Relaxed structures: amorphous SiO2/HfO2 with an oxide layer of 75% U and 25% Nd

Each slab has the added oxide between SiO2 below and HfO2 above. Learned potentials melted, quenched and relaxed it. DFT then relaxed only its middle, for up to 12 steps.

A slab (Hf24Nd2O117Si24U6), relaxed in r2SCAN:
173
Lattice="10.5 0 0 0 10.5 0 0 0 30" pbc="T T F"
O 4.05 3.231 5.122
O 6.595 4.036 5.195
O 1.349 4.02 5.375
O 7.47 6.649 5.385
O 6.12 1.372 5.532
O 5.039 7.69 5.54
O 3.249 5.728 5.605
Si 5.555 2.891 5.707
O 6.96 9.418 5.742
O 9.084 4.483 5.793
Si 2.902 4.169 5.855
Si 7.578 5.099 5.959
Si 6.583 7.89 6.022
O 8.576 0.774 6.213
Si 0.034 3.964 6.359
Si 3.808 7.034 6.369
Si 7.029 0.372 6.468
O 2.605 8.134 6.479
O 0.008 2.388 6.747
O 0.534 10.145 6.711
Si 9.966 0.881 7.024
O 5.448 2.96 7.313
O 2.979 3.756 7.446
Si 1.488 8.949 7.365
O 6.995 5.216 7.495
O 0.316 5.029 7.551
O 6.71 7.757 7.646
O 4.504 6.445 7.743
O 0.514 7.755 7.921
O 6.599 0.377 8.092
Si 6.077 6.374 8.213
Si 4.164 3.02 8.27
O 2.411 9.719 8.45
O 9.461 0.794 8.553
Si 0.559 6.25 8.562
O 3.743 1.508 8.679
Si 2.625 0.565 9.365
O 1.877 5.965 9.492
O 9.779 6.086 9.547
O 1.253 1.427 9.606
O 4.593 3.749 9.649
Si 6.332 0.187 9.683
O 6.263 6.377 9.814
Si 10.248 0.984 9.947
O 5.207 9.55 9.967
O 5.987 1.625 10.33
O 2.998 8.091 10.28
O 7.572 10.16 10.582
O 6.995 4.061 10.711
Si 5.643 3.136 10.765
Si 2.17 6.841 10.827
O 3.062 0.075 10.854
Si 3.965 9.21 10.944
O 10.154 10.098 10.885
O 9.203 1.754 10.954
Si 6.907 5.641 11.116
Si 9.92 6.054 11.155
O 0.616 7.239 11.372
Si 8.697 0.282 11.546
O 8.368 6.292 11.605
O 0.112 4.761 11.783
O 3.015 6.342 12.11
O 4.996 3.226 12.23
O 4.224 8.681 12.429
O 6.049 5.844 12.467
O 2.329 3.879 12.925
Nd 0.246 8.957 13.022
O 8.681 10.388 13.073
Si 0.73 4.109 13.172
Si 3.432 7.531 13.305
O 10.397 2.764 13.517
U 4.165 4.479 13.734
O 9.482 7.368 13.909
O 2.051 8.02 13.908
O 8.235 4.657 14.179
U 7.507 6.477 14.231
O 4.292 6.616 14.291
O 6.917 8.332 14.327
O 0.438 4.997 14.479
O 0.677 0.067 14.642
O 6.545 0.774 14.616
O 5.779 4.349 14.804
O 4.447 9.636 14.95
Hf 9.447 3.346 15.179
U 7.762 10.235 15.318
O 3.518 4.016 15.452
O 8.972 1.431 15.691
O 8.108 6.641 16.032
Nd -0.001 6.929 16.08
O 9.223 9.339 16.098
O 2.667 0.768 16.156
O 0.692 2.724 16.41
U 0.659 0.369 16.485
O 9.731 4.696 16.735
U 4.276 10.182 16.659
O 1.644 9 16.904
O 4.678 1.917 16.98
O 7.128 2.846 17.025
O 1.641 5.45 17.028
U 5.224 3.724 17.055
O 6.366 9.846 17.129
Si 0.693 4.128 17.218
O 6.056 5.384 17.421
O 0.798 0.416 18.462
O 3.574 4.437 18.629
O 3.652 10.294 18.571
O 8.615 0.46 18.745
O 0.645 7.38 18.733
O 0.776 3.982 18.821
Hf 7.505 2.219 18.931
O 3.2 7.461 18.907
O 8.473 7.54 18.87
O 6.004 7.63 18.895
Hf 1.849 9.03 19.023
O 8.445 4.1 19.052
Hf 1.969 5.773 19.133
O 5.831 3.331 19.245
Hf 7.249 5.907 19.152
Hf 7.103 9.341 19.228
O 6.13 0.754 19.454
Hf 9.873 0.544 20.416
Hf 4.4 4.051 20.417
Hf 4.612 7.473 20.393
Hf 9.799 7.465 20.398
Hf 4.444 0.37 20.464
Hf 9.91 3.923 20.457
O 5.718 5.703 20.488
O 0.435 9.258 20.469
O 0.387 2.185 20.648
O 0.474 5.723 20.611
O 5.671 9.206 20.737
O 3.597 2.199 20.827
O 8.36 2.192 20.847
O 3.106 9.268 20.822
O 8.39 9.264 20.845
O 3.163 5.725 20.877
O 8.412 5.869 20.887
O 4.331 0.49 22.54
O 9.58 0.491 22.533
O 4.328 3.986 22.541
O 9.578 3.988 22.535
O 4.326 7.484 22.534
O 9.575 7.486 22.529
O 1.801 0.489 22.734
O 7.048 0.486 22.731
O 1.798 3.987 22.735
O 7.047 3.985 22.733
O 1.795 7.487 22.724
O 7.046 7.486 22.723
Hf 2.915 2.239 23.025
Hf 8.164 2.236 23.018
Hf 2.912 5.739 23.018
Hf 8.162 5.737 23.012
Hf 2.912 9.236 23.016
Hf 8.162 9.236 23.01
Hf 0.326 0.486 24.121
Hf 5.576 0.484 24.125
Hf 0.323 3.987 24.124
Hf 5.576 3.985 24.126
Hf 0.323 7.486 24.116
Hf 5.575 7.484 24.118
O 1.469 2.237 24.548
O 4.278 2.239 24.504
O 6.721 2.233 24.544
O 9.526 2.239 24.495
O 1.468 5.74 24.542
O 4.276 5.74 24.496
O 6.72 5.737 24.54
O 9.525 5.742 24.491
O 1.47 9.234 24.541
O 4.278 9.235 24.491
O 6.721 9.232 24.541
O 9.527 9.238 24.486

A slab (Hf24Nd2O117Si24U6), relaxed in r2SCAN:
173
Lattice="10.5 0 0 0 10.5 0 0 0 30" pbc="T T F"
O 5.556 5.339 5.116
O 2.915 6.08 5.143
O 4.749 7.971 5.236
O 3.831 10.454 5.155
O 6.627 9.704 5.259
O 1.243 9.675 5.39
Si 4.431 6.442 5.621
O 7.293 3.114 5.668
O 9.223 9.119 5.658
Si 5.069 9.499 5.695
O 1.045 4.351 5.776
O 0.517 7.113 5.775
Si 2.395 0.167 5.953
O 1.891 1.73 6.008
Si 1.555 5.878 6.032
O 9.864 2.401 6.079
Si 6.113 4.17 6.114
Si 0.204 8.68 6.166
Si 7.862 9.688 6.336
Si 0.844 2.901 6.513
Si 8.362 2.306 6.645
O 4.822 3.277 6.586
O 8.015 0.734 6.824
O 4.457 6.346 7.235
O 5.171 9.845 7.294
O 2.683 10.059 7.44
O 6.718 4.893 7.453
O 1.917 5.953 7.613
O 7.599 8.615 7.551
O 0.293 8.938 7.773
O 8.348 3.036 8.116
O 0.941 3.118 8.126
Si 4.509 2.993 8.166
Si 3.371 5.82 8.298
Si 4.021 10.445 8.275
O 3.85 1.557 8.365
Si 7.117 3.914 8.697
O 3.652 4.265 8.715
O 5.874 2.957 9.028
Si 7.636 8.641 9.142
Si 0.077 8.924 9.39
O 7.416 7.102 9.541
Si 0.628 3.202 9.722
O 3.679 6.581 9.738
O 9.019 9.215 9.7
O 6.482 9.511 9.78
O 3.976 9.891 9.761
O 7.67 4.55 10.029
O 0.354 7.427 10.031
O 0.865 10.167 10.079
O 9.978 2.084 10.168
O 0.37 4.742 10.263
O 1.792 2.298 10.496
Si 7.478 5.99 10.668
Si 0.662 1.112 10.846
Si 5.214 9.611 10.751
Si 0 6.176 11.026
Si 4.452 6.716 11.171
O 5.959 5.938 11.327
O 8.872 6.132 11.505
O 4.842 8.235 11.491
O 5.543 0.261 11.772
O 0.489 0.859 12.426
O 3.697 6.11 12.473
O 0.646 6.337 12.491
O 4.82 3.521 12.661
O 7.165 1.641 13.226
Si 5.998 0.503 13.308
U 5.301 4.957 13.592
O 7.466 4.215 13.823
O 4.599 1.064 13.932
O 8.669 7.74 13.859
Nd 9.556 5.325 14.137
O 6.083 6.53 14.062
O 6.431 9.666 14.117
O 9.52 2.818 14.224
Si 7.863 2.668 14.253
O 3.024 8.31 14.324
U 2.145 6.704 14.391
U 0.336 0.997 14.547
O 1.497 5.014 14.496
O 9.011 0.378 14.699
O 2.234 1.811 14.678
O 0.609 9.593 14.696
Si 3.811 1.784 15.123
O 3.931 5.955 15.131
O 4.413 3.32 15.351
U 8.95 8.724 15.39
O 10.44 7.003 15.578
Nd 5.196 8.566 15.624
O 7.233 2.445 15.747
O 7.191 7.667 16.329
O 9.894 4.528 16.384
O 4.152 0.922 16.468
O 6.733 10.359 16.663
O 0.651 1.323 16.882
O 2.199 6.427 16.888
O 9.399 9.486 16.952
U 3.851 4.66 17.106
O 5.523 5.493 17.07
U 6.212 1.5 17.345
O 2.287 3.707 17.299
O 2.164 9.085 17.279
Hf 0.132 6.17 17.478
Hf 10.163 2.941 17.631
O 5.126 2.926 18.249
O 5.016 8.056 18.236
O 8.419 2.19 18.27
Hf 6.992 7.16 18.275
O 9.079 7.17 18.34
Hf 1.752 0.108 18.414
Hf 2.841 7.641 18.559
O 10.344 4.615 18.8
O 5.586 0.423 19.009
O 3.729 5.678 19.003
O 1.139 6.809 19.315
O 0.299 9.662 19.307
O 0.185 2.059 19.523
O 6.642 5.743 19.625
O 3.117 9.336 19.584
O 2.797 1.606 19.664
O 7.179 8.688 19.67
Hf 9.204 8.913 20.131
Hf 5.09 9.178 20.169
Hf 4.89 1.984 20.339
Hf 8.631 2.139 20.34
O 6.768 2.518 20.346
Hf 0.119 5.511 20.587
Hf 4.996 5.54 20.565
Hf 1.52 2.417 20.93
O 1.653 4.276 20.894
O 8.954 0.248 21.03
O 4.366 7.386 21.009
O 4.222 3.741 21.093
O 9.365 3.847 21.129
O 9.499 7.218 21.108
O 4.469 0.261 21.221
O 0.208 2.056 22.732
O 5.458 2.057 22.73
O 0.209 5.557 22.734
O 5.459 5.558 22.731
O 0.212 9.051 22.736
O 5.46 9.054 22.732
O 2.931 2.064 22.925
O 8.181 2.055 22.924
O 2.93 5.567 22.927
O 8.182 5.559 22.928
O 2.931 9.062 22.927
O 8.183 9.056 22.927
Hf 4.046 0.312 23.213
Hf 9.297 0.307 23.214
Hf 4.046 3.815 23.213
Hf 9.296 3.808 23.214
Hf 4.049 7.314 23.216
Hf 9.3 7.308 23.219
Hf 1.461 2.063 24.316
Hf 6.709 2.056 24.314
Hf 1.461 5.563 24.319
Hf 6.711 5.557 24.317
Hf 1.464 9.061 24.32
Hf 6.712 9.056 24.317
O 0.165 0.313 24.689
O 2.607 0.314 24.738
O 5.414 0.311 24.688
O 7.856 0.306 24.738
O 0.165 3.813 24.689
O 2.607 3.814 24.74
O 5.415 3.811 24.688
O 7.856 3.805 24.737
O 0.17 7.307 24.695
O 2.613 7.315 24.746
O 5.419 7.308 24.69
O 7.861 7.308 24.744

A slab (Hf24Nd2O117Si24U6), relaxed in r2SCAN:
173
Lattice="10.5 0 0 0 10.5 0 0 0 30" pbc="T T F"
O 7.792 6.409 5.203
O 9.318 0.576 5.317
O 5.131 6.697 5.311
O 0.735 9.336 5.341
O 4.4 3.028 5.393
O 6.5 4.325 5.356
O 9.634 3.344 5.487
O 7.236 1.981 5.642
O 1.735 3.892 5.578
O 2.828 7.731 5.6
O 10.344 5.91 5.694
Si 6.416 5.857 5.778
Si 8.843 1.992 5.977
Si 5.953 2.95 5.958
O 9.013 8.357 5.957
Si 0.259 4.372 6.097
Si 9.833 9.723 6.053
Si 9.035 6.769 6.159
Si 2.049 9.017 6.198
Si 3.193 3.701 6.306
O 2.794 10.474 6.306
Si 3.943 6.858 6.414
O 3.531 5.275 6.787
O 3.059 2.506 7.429
O 6.294 5.914 7.407
O 9.304 1.963 7.546
O 5.747 2.725 7.547
O 4.352 7.884 7.65
Si 2.815 0.906 7.658
O 0.318 4.396 7.725
O 8.743 6.346 7.731
O 1.593 8.544 7.681
O 9.842 10.011 7.653
O 1.346 0.961 8.349
Si 10.226 0.905 8.38
O 3.918 0.04 8.543
Si 7.461 5.685 8.509
O 7.516 4.09 8.826
Si 4.244 8.914 8.881
Si 6.117 3.269 8.992
Si 0.836 4.948 9.185
O 1.211 6.52 9.212
Si 1.492 8.125 9.267
O 4.888 4.17 9.601
O 2.143 4.098 9.744
O 5.562 8.685 9.745
O 7.171 6.602 9.78
O 3.037 8.419 9.831
O 9.682 0.92 9.884
O 6.342 1.986 9.92
O 10.064 4.736 10.172
O 0.725 9.089 10.257
Si 3.556 3.832 10.541
Si 6.365 7.637 10.71
O 3.824 2.165 10.812
Si 5.416 1.831 11.243
Nd 2.221 10.499 11.415
Si 9.373 1.131 11.463
Si 9.318 4.275 11.517
O 7.327 8.676 11.482
O 9.059 2.711 11.578
O 5.497 0.292 11.664
O 7.829 4.978 11.742
O 5.562 6.79 11.848
O 3.672 4.562 11.946
O 8.053 0.482 12.14
O 0.21 0.73 12.265
O 5.969 2.921 12.3
Si 6.801 9.982 12.291
O 10.207 4.698 12.789
O 3.387 9.159 12.785
U 6.227 4.899 12.979
O 2.09 2.113 13.386
O 6.167 9.45 13.689
O 3.42 6.624 13.915
Nd 2.525 4.268 14.043
U 4.502 8.135 14.086
O 5.061 4.415 14.307
O 6.458 6.628 14.328
Hf 0.589 1.312 14.397
Si 9.768 4.501 14.387
O 9.691 10.324 14.493
O 8.157 4.769 14.55
O 10.152 2.983 14.788
O 4.774 1.714 14.859
O 0.461 5.444 14.989
O 3.379 9.001 15.53
Hf 9.177 9.159 15.878
O 1.603 0.712 15.99
O 9.01 7.081 15.971
O 3.164 3.445 16.134
O 7.105 8.734 16.21
U 7.059 6.242 16.286
O 4.945 6.934 16.355
U 4.718 2.392 16.538
O 0.531 8.666 16.648
O 6.644 1.232 16.807
O 6.161 4.419 16.828
O 2.445 6.107 16.831
Hf 0.48 6.481 16.784
Hf 2.435 9.843 17.082
O 4.219 0.367 17.42
O 9.882 5.034 17.477
Si 3.771 6.714 17.523
O 8.893 10.258 17.513
U 6.452 10.064 17.745
O 7.332 6.133 18.232
O 3.269 8.137 18.211
O 5.719 8.552 18.519
O 4.775 2.811 18.672
O 0.494 2.409 18.767
O 4.501 5.946 18.763
O 0.424 7.367 18.763
Hf 6.086 4.461 19.005
O 7.908 3.341 19.131
O 8.196 8.382 19.075
O 1.238 10.239 19.112
Hf 9.998 4.097 19.184
U 9.942 9.228 19.151
O 6.588 0.616 19.575
O 1.276 4.856 19.815
Hf 4.309 8.212 20.139
O 4.073 10.151 20.206
O 9.437 0.367 20.31
Hf 0.84 1.493 20.378
Hf 4.485 1.541 20.44
Hf 7.896 1.866 20.502
O 9.412 5.648 20.456
Hf 7.771 6.848 20.536
O 6.498 5.399 20.627
Hf 0.858 6.54 20.59
O 2.678 2.258 20.841
O 6.092 2.705 21.026
O 9.746 2.781 21.013
O 2.531 7.777 20.96
O 6.146 8.087 21.031
O 9.801 8.136 21.016
O 0.898 1.531 22.659
O 4.396 1.532 22.659
O 7.897 1.533 22.661
O 0.898 6.783 22.651
O 4.399 6.784 22.651
O 7.9 6.784 22.653
O 0.899 4.058 22.849
O 4.395 4.058 22.846
O 7.897 4.06 22.849
O 0.898 9.31 22.849
O 4.403 9.311 22.848
O 7.901 9.312 22.845
Hf 2.647 2.941 23.141
Hf 6.146 2.944 23.139
Hf 9.647 2.943 23.14
Hf 2.651 8.195 23.132
Hf 6.152 8.195 23.132
Hf 9.649 8.195 23.135
Hf 0.899 0.278 24.243
Hf 4.401 0.279 24.242
Hf 7.9 0.279 24.242
Hf 0.9 5.531 24.236
Hf 4.397 5.531 24.235
Hf 7.898 5.532 24.236
O 2.646 1.571 24.617
O 6.144 1.576 24.615
O 9.65 1.574 24.615
O 2.647 6.824 24.604
O 6.149 6.827 24.606
O 9.651 6.824 24.608
O 2.649 4.381 24.666
O 6.146 4.386 24.661
O 9.647 4.383 24.664
O 2.651 9.629 24.662
O 6.153 9.632 24.664
O 9.647 9.63 24.667

A slab (Hf24Nd2O117Si24U6), relaxed in r2SCAN:
173
Lattice="10.5 0 0 0 10.5 0 0 0 30" pbc="T T F"
O 3.676 7.601 5.06
O 3.082 10.198 5.194
O 5.307 5.463 5.275
O 2.122 2.226 5.356
O 2.661 4.949 5.35
O 0.123 4.007 5.552
O 5.762 9.239 5.567
Si 3.829 6.07 5.657
Si 4.127 9.036 5.739
O 0.396 0.261 5.785
O 7.866 4.524 5.809
O 7.292 7.121 5.8
Si 1.979 0.696 5.932
O 8.884 2.026 5.91
Si 1.704 3.715 5.913
O 8.358 9.813 5.864
Si 9.169 3.607 6.234
Si 6.698 5.622 6.156
Si 7.172 8.71 6.232
Si 9.377 0.523 6.362
O 3.804 6.419 7.24
O 4.008 9.13 7.355
O 2.336 0.606 7.527
O 1.901 3.538 7.516
O 6.119 5.39 7.708
O 9.402 3.874 7.819
O 7.287 8.563 7.866
O 9.405 0.626 7.989
O 8.967 6.445 8.103
Si 4.685 5.792 8.431
Si 3.455 10.267 8.351
Si 9.754 5.168 8.724
O 0.86 5.498 8.776
Si 8.414 7.812 8.777
O 4.608 0.813 8.874
Si 2.039 4.368 8.883
O 9.749 8.762 8.861
O 3.615 4.759 9.071
Si 9.787 10.304 9.307
O 5.14 6.858 9.566
O 2.941 9.356 9.595
O 9.006 4.817 10.143
O 0.622 0.09 10.167
O 1.733 3.454 10.171
O 8.645 0.306 10.301
O 7.961 7.779 10.313
Si 4.832 1.155 10.451
O 6.402 1.495 10.652
O 4.082 2.49 10.931
Si 3.407 9.143 11.126
Si 5.123 6.636 11.198
Si 7.581 0.62 11.409
Si 2.581 2.901 11.424
Nd 7.232 4.07 11.449
O 5.22 5.062 11.418
O 4.494 10.341 11.353
O 3.908 7.688 11.614
Si 1.077 0.184 11.72
O 1.955 1.498 11.869
Si 7.64 8.145 11.864
O 7.153 9.702 12.018
O 6.39 7.155 12.081
O 2.115 9.447 12.076
O 8.015 1.795 12.434
O 2.484 3.89 12.682
O 10.398 0.21 12.811
O 8.879 7.829 12.836
O 6.634 3.434 13.643
O 0.754 7.931 13.999
Si 7.564 2.036 14.073
Si 2.298 3.483 14.268
Si 9.659 7.74 14.291
O 1.052 2.433 14.396
O 6.577 8.437 14.394
O 8.285 0.481 14.483
O 3.677 2.774 14.715
O 8.867 2.857 14.727
U 2.59 8.673 14.738
U 10.3 0.849 14.834
O 3.361 6.913 14.834
O 9.367 6.235 14.882
O 6.261 1.441 14.952
O 1.686 10.384 15.03
O 1.956 4.732 15.199
Hf 5.435 3.298 15.364
O 9.179 8.867 15.361
O 4.213 9.426 15.371
O 6.936 4.992 15.748
U 6.913 9.49 15.765
U 8.873 4.711 16.235
O 4.408 4.822 16.439
Hf 2.7 5.969 16.555
O 1.538 7.766 16.596
O 10.428 0.972 16.715
O 0.086 4.46 16.947
O 8.631 2.844 17.241
O 6.934 7.666 17.235
O 5.981 2.724 17.274
O 7.284 10.338 17.301
Hf 5.818 5.867 17.478
O 4.203 7.177 17.457
O 9.661 6.777 17.748
O 7.574 4.999 18.147
Nd 0.376 2.493 18.517
U 0.467 7.817 18.527
O 2.12 6.408 18.651
U 7.305 2.908 18.807
O 2.47 1.276 18.95
O 5.136 4.366 19.06
O 9.216 9.143 19.091
O 2.165 3.9 19.176
Hf 7.284 8.307 19.167
O 2.022 9.028 19.155
O 5.391 9.336 19.168
Hf 3.858 7.911 19.329
O 5.732 6.855 19.443
O 8.251 1.277 19.538
Hf 3.768 2.683 19.633
O 9.169 3.709 19.564
O 5.666 1.784 19.771
O 0.254 6.546 20.29
O 8.035 6.917 20.355
O 0.287 1.21 20.467
Hf 2.011 0.126 20.649
Hf 1.929 5.311 20.595
Hf 9.248 10.428 20.717
Hf 5.352 0.076 20.767
Hf 9.081 5.29 20.77
Hf 5.403 5.362 20.774
O 3.623 6.556 20.793
O 3.65 1.32 21.149
O 7.164 4.276 21.14
O 3.752 9.277 21.135
O 7.247 9.589 21.065
O 3.79 4.045 21.229
O 0.367 9.306 21.245
O 0.361 4.226 21.315
O 2.025 0.025 22.857
O 5.525 0.028 22.851
O 9.016 0.027 22.854
O 2.027 5.277 22.861
O 5.53 5.279 22.863
O 9.019 5.278 22.865
O 2.03 2.748 23.05
O 5.526 2.751 23.055
O 9.025 2.751 23.053
O 2.029 7.998 23.053
O 5.531 7.997 23.056
O 9.027 7.997 23.053
Hf 0.278 3.864 23.342
Hf 3.778 3.864 23.344
Hf 7.276 3.868 23.347
Hf 0.277 9.113 23.338
Hf 3.78 9.112 23.337
Hf 7.278 9.114 23.337
Hf 2.027 1.275 24.44
Hf 5.526 1.273 24.44
Hf 9.024 1.277 24.439
Hf 2.029 6.527 24.445
Hf 5.53 6.526 24.449
Hf 9.027 6.528 24.449
O 0.279 5.23 24.817
O 3.778 5.23 24.819
O 7.275 5.231 24.827
O 0.27 10.48 24.81
O 3.78 10.478 24.81
O 7.273 10.48 24.811
O 0.279 2.421 24.862
O 3.775 2.42 24.869
O 7.276 2.422 24.869
O 0.278 7.673 24.867
O 3.779 7.672 24.867
O 7.281 7.675 24.871

A slab (Hf24Nd2O117Si24U6), relaxed in r2SCAN:
173
Lattice="10.5 0 0 0 10.5 0 0 0 30" pbc="T T F"
O 2.317 4.683 5.041
O 4.77 3.497 5.234
O 10.159 4.002 5.203
O 4.715 6.122 5.311
O 7.372 3.883 5.593
Si 3.841 4.795 5.633
O 1.594 2.268 5.814
Si 1.159 3.825 5.829
O 6.919 7.622 5.845
O 6.469 1.469 6.066
Si 6.066 3.047 6.117
O 2.811 0.039 6.187
Si 8.874 3.632 6.155
O 8.157 9.908 6.188
Si 5.41 7.195 6.321
O 8.982 2.022 6.448
O 4.389 8.449 6.389
O 9.612 7.793 6.601
Si 7.846 0.887 6.744
Si 8.081 8.376 6.729
Si 2.26 1.358 6.963
Si 3.17 9.232 7.08
O 3.602 4.779 7.232
O 1.856 8.238 7.247
O 1.033 4.197 7.416
O 8.996 4.578 7.477
O 5.712 3.369 7.689
Si 0.318 7.854 7.722
O 3.384 2.216 7.776
O 5.585 6.609 7.836
O 1.217 0.791 8.066
Si 4.162 3.597 8.175
O 7.768 0.681 8.329
Si 10.361 4.846 8.33
O 7.567 8.204 8.288
O 0.245 6.421 8.496
O 3.718 9.927 8.457
O 10.392 9.069 8.699
Si 6.691 7.001 8.994
Si 0.765 10.283 9.308
O 7.289 5.52 9.42
O 3.945 4.04 9.677
Si 7.484 1.419 9.771
O 10.435 4.214 9.815
O 8.955 2.093 9.948
O 6.631 2.831 9.979
Si 3.465 10.12 10.016
O 1.973 9.557 10.12
O 6.351 7.72 10.377
O 3.668 1.139 10.547
Si 6.991 4.346 10.51
O 0.121 0.469 10.641
O 6.92 0.31 10.79
Si 9.55 3.294 10.801
O 4.354 9.229 11.001
Si 4.183 4.497 11.198
O 8.361 4.215 11.431
O 5.76 4.783 11.441
O 3.353 5.847 11.482
O 10.38 2.645 12.035
U 6.088 9.098 11.962
Si 0.473 1.103 12.074
Si 3.591 1.664 12.102
O 3.747 3.262 12.143
O 2.028 1.362 12.517
O 5.104 7.415 12.717
Si 3.594 6.837 12.766
O 7.637 8.869 12.831
O 2.408 7.895 13.006
O 4.562 0.865 13.107
O 0.03 0.277 13.404
O 3.637 5.752 14.01
O 9.13 6.825 14.422
Nd 0.842 8.577 14.446
U 9.826 5.039 14.462
O 4.944 9.143 14.475
O 0.592 3.541 14.627
O 1.165 6.157 14.797
O 2.957 2.312 15.047
O 8.381 3.823 14.997
U 1.147 1.564 15.088
O 2.234 10.354 15.098
O 6.71 0.499 15.176
U 4.563 0.183 15.325
Si 2.717 5.912 15.289
O 9.131 9.325 15.815
O 9.733 1.531 15.888
O 3.052 7.312 16.03
O 2.949 4.764 16.358
O 9.682 5.295 16.522
U 8.125 0.302 16.599
O 4.662 1.561 16.71
Nd 8.261 7.271 16.754
O 0.926 9.001 16.971
O 1.538 1.972 17.111
Hf 8.359 3.834 17.132
O 7.027 5.337 17.142
O 4.055 9.396 17.104
O 7.28 2.064 17.214
Hf 3.303 3.066 17.159
O 6.903 9.158 17.162
Si 3.668 7.879 17.414
O 4.953 7.184 18.148
O 9.958 0.341 18.647
O 9.773 3.341 18.565
O 4.813 3.643 18.565
O 2.518 7.629 18.602
O 9.787 7.579 18.551
U 0.71 9.044 18.835
O 2.24 3.502 18.866
O 2.033 0.262 19.048
O 7.416 0.284 18.97
Hf 6.146 5.515 19.045
O 7.295 7.255 19.025
O 4.962 0.317 19.106
O 7.339 3.8 19.085
Hf 6.12 9.082 19.148
Hf 0.797 2.035 19.169
Hf 6.079 2.001 19.271
O 4.588 5.575 20.339
Hf 3.469 0.23 20.476
Hf 8.743 0.306 20.491
Hf 3.41 3.828 20.459
Hf 8.843 3.826 20.481
O 9.807 5.531 20.484
Hf 3.282 7.176 20.498
Hf 8.761 7.192 20.461
O 4.575 8.794 20.461
O 9.925 9.047 20.577
O 9.906 2.006 20.721
O 4.59 2.134 20.685
O 2.06 2.017 20.907
O 7.321 1.959 20.905
O 7.287 5.54 20.887
O 2.063 8.939 20.884
O 7.333 9.074 20.87
O 2.159 5.512 20.96
O 3.227 0.26 22.564
O 8.478 0.253 22.572
O 3.225 3.762 22.568
O 8.476 3.759 22.572
O 3.221 7.269 22.566
O 8.473 7.258 22.57
O 0.701 0.261 22.759
O 5.952 0.26 22.765
O 0.7 3.762 22.76
O 5.952 3.76 22.766
O 0.696 7.262 22.76
O 5.947 7.26 22.763
Hf 1.817 2.011 23.049
Hf 1.816 9.012 23.048
Hf 7.067 2.009 23.058
Hf 1.814 5.513 23.051
Hf 7.064 5.512 23.056
Hf 7.066 9.01 23.056
Hf 4.48 0.258 24.15
Hf 9.735 0.257 24.152
Hf 4.48 3.759 24.152
Hf 9.732 3.759 24.153
Hf 4.477 7.261 24.151
Hf 9.73 7.26 24.152
O 3.189 2.012 24.521
O 8.441 2.012 24.527
O 3.185 5.515 24.522
O 8.439 5.512 24.526
O 3.188 9.016 24.522
O 8.439 9.009 24.529
O 0.381 2.009 24.573
O 5.629 2.009 24.578
O 0.379 5.511 24.575
O 5.626 5.511 24.578
O 0.381 9.01 24.575
O 5.628 9.008 24.578
